Relaxed structures: amorphous Co62B25Sc13

A learned potential made each cell by melting and quenching, and DFT then relaxed it at 0 K.

A cell of the glass, with its volume free (25 B, 62 Co and 13 Sc atoms), relaxed in r2SCAN:
100
Lattice="10.2098 0 0 0 10.2098 0 0 0 10.2098" pbc="T T T"
B 4.056 1.98 0.196
B 6.316 3.886 0.179
Co 0.206 4.038 0.214
Co 9.23 8.009 0.212
Co 9.739 1.923 0.48
Co 5.096 5.585 0.638
Co 4.914 8.132 0.822
Co 7.75 5.097 0.897
Co 1.497 7.513 0.981
Sc 5.791 0.306 1.065
Co 3.282 0.445 1.217
Co 8.551 0.066 1.295
Sc 0.9 10.079 1.266
Co 7.31 2.401 1.498
Co 4.936 3.298 1.465
Co 9.987 5.92 1.53
Sc 2.428 4.804 1.586
B 3.047 8.686 1.632
B 8.209 6.956 1.698
B 3.166 2.341 1.789
Co 7.275 8.644 2.109
Co 1.157 2.626 2.227
Co 9.187 3.736 2.212
Co 6.28 6.449 2.378
B 9.233 1.558 2.466
Co 3.792 6.948 2.467
Co 9.777 8.101 2.617
B 4.746 5.058 2.699
B 1.228 6.628 2.82
B 5.556 8.101 3.082
Co 4.057 9.464 3.225
B 9.491 10.071 3.241
Co 1.87 8.523 3.276
B 7.902 2.594 3.426
Co 3.575 3.491 3.413
Co 8.415 5.838 3.397
Co 6.548 4.204 3.55
B 6.127 9.651 3.597
Co 7.73 0.601 3.691
Co 0.395 4.819 3.723
Sc 5.353 1.787 3.849
Sc 2.16 0.96 4.057
Co 9.864 2.37 4.174
B 8.626 4.047 4.381
Sc 7.91 8.111 4.52
Co 5.715 6.322 4.633
Co 0.431 7.027 4.596
Sc 2.951 6.064 4.713
Co 1.743 3.493 4.881
Co 0.168 9.275 4.866
Co 5.11 8.557 5.07
B 9.37 5.628 5.289
Co 7.489 2.542 5.394
B 5.913 3.879 5.562
Co 3.947 3.35 5.72
Co 2.649 8.723 5.694
Co 7.497 5.239 5.804
Co 6.544 0.119 5.91
Co 3.976 0.61 5.878
Sc 9.61 1.102 6.313
Co 9.56 3.707 6.296
Co 0.93 5.389 6.416
B 4.516 7.236 6.471
B 1.289 7.431 6.48
Co 9.455 7.297 6.625
Co 5.051 5.293 6.729
B 2.865 4.662 6.82
Co 5.435 2.09 6.942
Co 8.388 9.403 6.981
Sc 2.134 2.347 7.143
B 2.701 10.106 7.249
Sc 6.844 7.515 7.312
Co 0.83 9.247 7.295
Co 7.161 3.606 7.446
Co 2.918 6.554 7.373
Co 4.542 9.052 7.355
Co 7.56 1.308 7.934
B 5.882 0.136 8.186
B 9.28 8.3 8.412
Co 10.087 2.719 8.458
Co 3.906 0.989 8.644
Co 1.59 4.661 8.593
Sc 9.061 5.586 8.572
Co 0.881 7.135 8.569
Co 4.88 6.899 8.726
Sc 4.15 3.974 8.855
Co 6.497 5.219 8.853
Co 1.461 0.671 8.966
Co 9.443 0.187 9.054
B 5.511 8.819 9.144
Sc 2.969 8.79 9.321
B 0.538 8.915 9.326
Co 7.417 9.414 9.39
Co 5.936 2.166 9.524
Co 8.126 3.291 9.567
Co 3.005 6.295 9.834
B 7.844 1.26 9.977
Co 2.083 2.49 10.112
B 0.931 5.899 10.074
Co 6.909 7.233 10.175

A cell of the glass, with its volume free (25 B, 62 Co and 13 Sc atoms), relaxed in r2SCAN:
100
Lattice="10.2545 0 0 0 10.2545 0 0 0 10.2545" pbc="T T T"
Co 1.165 5.062 0.146
B 5.452 3.935 0.365
B 9.309 4.595 0.439
Co 7.197 4.838 0.427
Co 9.395 8.87 0.38
Sc 1.111 0.287 0.79
Co 9.905 2.768 0.783
Co 3.429 4.368 0.77
Co 7.352 7.351 0.761
Co 6.65 0.36 0.99
Co 5.004 2.153 1.149
B 2.96 2.315 1.103
Co 5.112 6.266 1.29
Co 3.404 8.691 1.292
Co 7.575 2.522 1.497
B 4.76 0.007 1.566
Co 2.463 6.443 1.64
Sc 9.968 6.661 1.704
B 7.815 9.097 1.716
Co 9.002 0.675 1.898
B 7.058 5.914 2.18
Co 5.733 8.619 2.245
Co 3.151 0.803 2.396
Co 5.957 4.141 2.419
Co 8.662 4.476 2.377
Sc 1.258 3.676 2.614
B 4.094 7.336 2.747
Co 3.674 3.063 2.891
Co 1.832 8.494 2.889
Co 9.786 9.006 2.979
Co 3.757 5.273 3.113
Co 7.844 7.599 3.096
Co 5.498 1.489 3.397
B 7.166 2.838 3.426
Co 9.181 2.455 3.627
Co 5.77 6.442 3.675
B 9.83 0.591 3.752
Co 1.77 6.316 3.844
Co 1.457 0.305 4.001
Sc 7.489 10.15 4
Co 9.677 6.553 4.331
Sc 4.046 9.432 4.294
Co 7.915 4.474 4.526
Co 3.061 1.836 4.672
B 7.634 6.461 4.687
Sc 5.187 3.644 4.92
Co 0.16 4.49 4.902
Co 2.477 4.206 5.11
B 8.497 8.017 5.05
Co 7.259 2.188 5.287
Co 6.499 7.988 5.444
Sc 3.886 6.518 5.504
Sc 0.565 8.635 5.472
Co 9.404 0.982 5.637
B 8.998 3.203 5.649
B 1.201 6.131 5.793
B 4.417 1.184 5.949
Co 6.42 5.604 5.988
Co 5.978 0.112 6.091
Sc 0.938 2.342 6.387
B 7.305 3.856 6.399
Co 2.566 0.119 6.481
B 7.664 0.857 6.675
Co 8.367 9.184 6.72
Sc 8.947 5.932 6.782
Co 3.404 2.611 6.976
Co 4.364 8.707 6.964
Co 2.151 7.447 7.08
Co 5.902 2.316 7.3
Co 4.775 4.509 7.311
B 6.379 8.773 7.329
Co 8.428 2.574 7.52
B 9.073 0.661 7.719
Co 5.843 6.86 7.655
Co 0.606 9.996 7.804
Sc 2.235 4.959 7.914
Co 4.353 0.593 7.981
B 3.911 7 7.988
Co 7.076 4.572 8.251
Co 6.859 0.184 8.494
B 2.261 0.976 8.49
Co 7.706 8.01 8.698
Co 0.222 1.875 8.795
Co 10 4.155 8.766
Co 2.755 9.118 8.818
B 9.011 9.516 8.756
Sc 0.527 7.582 8.936
Co 4.28 2.915 9.172
B 6.817 6.328 9.326
Co 4.914 5.442 9.352
Co 8.889 6.095 9.471
Co 6.644 2.524 9.57
B 8.421 3.311 9.586
B 5.366 0.979 9.684
Co 1.968 2.824 9.704
Sc 5.267 8.583 9.694
Co 8.659 1.051 9.829
Co 3.022 6.912 9.775
B 7.618 9.344 10.113
Co 3.465 0.7 10.199

A cell of the glass, with its volume free (25 B, 62 Co and 13 Sc atoms), relaxed in r2SCAN:
100
Lattice="10.2338 0 0 0 10.2338 0 0 0 10.2338" pbc="T T T"
Co 0.067 4.937 0.043
Sc 3.795 0.669 0.058
B 10.068 10.151 0.139
Sc 4.014 5.643 0.281
Co 2.492 3.005 0.435
Co 1.722 6.872 0.522
Co 3.7 8.259 0.587
Co 6.205 1.94 0.665
B 4.576 3.208 0.789
B 6.535 6.12 1.009
Co 7.729 7.888 0.985
B 1.709 4.937 1.206
Co 8.202 4.936 1.209
Co 1.252 9.208 1.324
B 9.256 9.218 1.318
Co 8.196 2.672 1.691
B 5.525 0.316 1.807
Co 1.909 1.34 1.864
Co 5.678 8.425 1.915
Co 9.915 0.828 1.973
Co 7.52 0.11 2.134
Co 5.893 4.192 2.085
Sc 9.865 6.762 2.145
Co 3.205 4.009 2.266
Co 4.363 1.837 2.37
B 2.299 7.864 2.384
Co 3.633 9.446 2.647
Sc 0.394 3.568 2.911
Co 1.959 6.014 2.918
Co 7.106 6.405 2.999
B 7.767 4.415 3.1
Sc 4.464 6.165 3.134
B 8.777 1.585 3.313
Co 6.547 2.216 3.303
Co 9.129 8.948 3.286
B 7.135 8.809 3.432
B 4.687 3.496 3.522
Co 5.696 0.166 3.818
Co 2.584 2.211 3.855
Sc 1.222 9.91 3.885
Co 5.444 8.084 4.243
Co 8.341 3.126 4.507
Co 2.89 7.843 4.476
Co 6.166 4.396 4.648
Co 0.169 7.528 4.625
Co 8.003 0.411 4.744
Co 3.304 4.366 4.711
Co 8.722 5.525 4.744
B 6.426 6.38 4.884
Co 3.718 10.23 4.901
Co 0 1.695 4.976
Co 4.699 2.268 5.088
Co 7.93 7.839 5.075
B 1.49 3.282 5.237
B 6.776 2.205 5.351
B 9.989 3.797 5.374
B 6.566 9.272 5.468
Sc 1.536 5.699 5.846
Co 4.521 6.304 5.812
Co 2.237 1.438 5.957
B 4.718 4.343 6.134
B 6.151 7.669 6.098
Co 9.669 9.463 6.082
Co 6.079 0.663 6.351
Co 4.568 8.82 6.425
Co 9.42 6.864 6.71
Sc 1.946 8.935 6.727
B 0.576 0.951 6.837
Co 6.868 6.001 6.843
Co 3.297 3.204 6.9
Co 8.568 4.344 6.871
Co 6.019 3.064 7.03
Co 0.584 3.166 7.063
Sc 8.516 1.711 7.22
Co 4.07 0.921 7.395
B 5.306 7.24 7.589
B 0.006 5.161 7.749
B 9.98 8.363 7.876
Sc 7.465 8.898 7.858
Co 4.863 5.133 8.004
B 6.838 4.448 8.139
Co 3.338 7.054 8.255
Co 2.026 1.507 8.428
Co 0.019 10.202 8.425
B 9.532 3.852 8.532
Co 0.919 6.792 8.456
Co 6.136 1.163 8.666
Sc 2.098 4.459 8.683
Co 4.554 9.065 8.672
Co 4.453 2.941 8.967
Sc 8.295 6.104 9.147
Co 7.822 3.088 9.276
Co 2.005 8.832 9.27
Co 5.837 7.189 9.564
Co 9.778 8.245 9.861
B 1.434 0.395 10.005
Co 6.136 4.494 10.045
Co 8.195 0.604 10.06
Sc 10.225 2.341 10.124
Co 6.169 9.621 10.223

A cell of the glass, with its volume free (25 B, 62 Co and 13 Sc atoms), relaxed in r2SCAN:
100
Lattice="10.2251 0 0 0 10.2251 0 0 0 10.2251" pbc="T T T"
Co 1.662 4.321 0.007
B 8.743 8.355 0.017
Co 9.005 0.222 0.14
Co 0.56 8.787 0.07
B 4.881 5.346 0.45
B 6.397 6.329 0.377
Co 4.315 1.318 0.894
Co 7.93 2.385 0.942
Co 1.85 2.25 1.01
Co 2.942 6.114 0.97
Sc 6.49 8.918 1.006
Co 3.824 8.966 1.039
Co 3.93 3.731 1.121
B 9.947 1.819 1.2
Co 6.523 4.487 1.235
Co 9.76 3.891 1.388
Co 8.056 6.688 1.396
B 6.446 1.074 1.786
Co 0.661 0.245 1.906
B 2.747 0.506 1.969
Co 5.278 6.841 1.983
Co 9.334 8.541 1.971
B 2.19 3.822 2.202
B 9.48 5.607 2.29
Co 8.426 0.445 2.471
Co 1.232 5.442 2.537
Sc 2.003 8.232 2.493
Co 5.709 2.701 2.699
Co 4.832 0.147 2.92
B 4.709 8.444 2.934
Co 3.316 2.296 2.977
Co 0.672 2.545 3.016
Sc 3.968 5.197 3.306
B 6.739 0.953 3.543
Sc 7.265 5.037 3.471
B 10.018 0.923 3.635
Co 8.378 2.528 3.673
Co 9.372 6.884 3.739
Sc 7.224 8.455 3.759
Co 1.899 0.593 3.977
Co 9.841 4.383 4.143
Co 0.028 9.184 4.079
B 4.59 3.092 4.468
Co 5.146 7.088 4.456
Co 3.788 8.97 4.754
Co 4.092 1.232 4.915
Sc 2.05 3.407 5.012
Sc 1.397 6.538 4.984
B 1.841 9.037 4.963
Co 6.377 2.324 5.17
Co 5.991 10.126 5.152
Sc 8.43 0.455 5.428
Co 0.123 1.909 5.449
Co 5.432 4.67 5.466
Co 7.141 6.47 5.544
B 9.296 5.679 5.6
Co 8.015 4.076 5.827
Co 9.111 7.748 5.866
Co 0.491 9.153 6.517
B 5.216 1.349 6.616
Co 4.069 3.012 6.599
Sc 2.425 0.692 6.652
Co 2.549 8.104 6.703
Co 0.136 4.198 6.84
Co 2.911 5.152 6.774
Co 7.255 8.684 6.831
Co 4.671 9.61 6.847
B 6.695 5.047 7.053
Sc 4.974 7 7.167
Co 8.622 2.463 7.29
B 4.97 4.621 7.393
Co 0.564 6.532 7.367
B 0.442 2.123 7.45
Co 8.438 6.123 7.479
Co 6.881 0.715 7.561
Co 6.31 3.043 7.63
Co 9.5 0.414 7.948
Co 2.106 2.954 8.132
B 1.482 4.887 8.259
Co 9.442 8.307 8.323
Co 4.398 1.432 8.523
B 1.353 8.194 8.499
Co 2.568 6.534 8.726
Co 3.436 8.865 8.702
Co 5.811 9.057 8.745
Co 6.08 5.266 8.931
Co 3.821 4.524 9.01
B 7.785 9.444 9.003
B 8.108 1.735 9.125
Co 7.37 7.314 9.18
Sc 8.323 4.274 9.259
Co 10.11 2.401 9.446
Sc 1.941 0.439 9.649
B 3.302 2.668 9.753
Co 4.677 7.183 9.821
B 4.588 10.127 9.8
Co 6.513 0.83 9.947
Co 5.724 2.996 9.943
Sc 0.192 6.424 10.202
B 2.36 7.916 10.188
